Relaxed structures: P21/m HfS3(001) on R-3 CaMgC2O6(21-34)

4 cells of HfS3(001) on 1 of CaMgC2O6(21-34), with [110] along [01-1-1]; the film is strained by +3.0% and −4.6% in the plane and +0.5% along its normal. The learned potential PET-MAD placed the film on the substrate, for up to three pairs of terminations. DFT then relaxed up to 6 Å on each side of the interface, with the rest of the substrate held and the rest of the film rigid, and the same atoms of each slab alone.

The strained slab of P21/m HfS3(001) alone (24 Hf and 72 S atoms), relaxed in r2SCAN+rVV10:
96
Lattice="5.9474 0 0 -2.0748 12.0924 0 0 0 38.4" pbc="T T F"
S -0.005 1.601 7.281
S 1.739 2.732 7.284
S 3.937 4.624 7.281
S -0.267 5.755 7.284
S 1.931 7.647 7.281
S 3.675 8.778 7.284
S -0.075 10.67 7.281
S 1.669 11.801 7.284
Hf 1.869 0.654 8.828
Hf -0.137 3.677 8.828
Hf 3.805 6.7 8.828
Hf 1.799 9.724 8.828
S 3.839 2.166 9.78
S 1.834 5.189 9.78
S -0.172 8.212 9.78
S 3.77 11.235 9.78
S 0.866 2.166 10.684
S 4.808 5.189 10.684
S 2.802 8.212 10.684
S 0.797 11.235 10.684
Hf 4.843 0.653 11.636
Hf 2.837 3.676 11.636
Hf 0.832 6.699 11.636
Hf -1.174 9.723 11.636
S 2.98 1.591 13.182
S 4.698 2.747 13.178
S 0.975 4.614 13.182
S 2.693 5.77 13.178
S -1.031 7.637 13.182
S 0.687 8.793 13.178
S 2.911 10.66 13.182
S -1.319 11.817 13.178
S 0.804 2.039 16.25
S 4.746 5.062 16.25
S 2.741 8.085 16.25
S 0.735 11.108 16.25
S 5.04 0.876 16.267
S 3.034 3.899 16.267
S 1.029 6.922 16.267
S -0.977 9.945 16.267
Hf 4.9 2.973 17.803
Hf 2.894 5.996 17.803
Hf 0.889 9.02 17.803
Hf -1.117 12.043 17.803
S 2.93 1.465 18.749
S 0.924 4.488 18.749
S -1.081 7.511 18.749
S 2.861 10.534 18.749
S -0.043 1.464 19.653
S 3.899 4.488 19.653
S 1.893 7.511 19.653
S -0.112 10.534 19.653
Hf 1.925 2.977 20.6
Hf -0.08 6 20.6
Hf 3.862 9.023 20.6
Hf 1.856 12.046 20.6
S 2.069 0.891 22.146
S 3.786 2.048 22.143
S 0.063 3.914 22.146
S 1.781 5.071 22.143
S 4.005 6.938 22.146
S -0.225 8.094 22.143
S 1.999 9.961 22.146
S 3.717 11.117 22.143
S 4.128 0.177 25.231
S -0.107 1.339 25.215
S 2.123 3.2 25.231
S 3.834 4.363 25.215
S 0.117 6.223 25.231
S 1.829 7.386 25.215
S 4.059 9.246 25.231
S -0.177 10.409 25.215
Hf 3.988 2.274 26.767
Hf 1.983 5.297 26.767
Hf -0.023 8.32 26.767
Hf 3.919 11.343 26.767
S 2.018 0.762 27.708
S 0.013 3.785 27.708
S 3.955 6.808 27.708
S 1.949 9.832 27.708
S 4.993 0.764 28.608
S 2.988 3.788 28.608
S 0.982 6.811 28.608
S -1.023 9.834 28.608
Hf 1.014 2.275 29.553
Hf 4.956 5.298 29.553
Hf 2.95 8.321 29.553
Hf 0.945 11.344 29.553
S 1.156 0.184 31.1
S 2.879 1.341 31.092
S 5.098 3.208 31.1
S 0.873 4.364 31.092
S 3.093 6.231 31.1
S -1.133 7.388 31.092
S 1.087 9.254 31.1
S 2.809 10.411 31.092
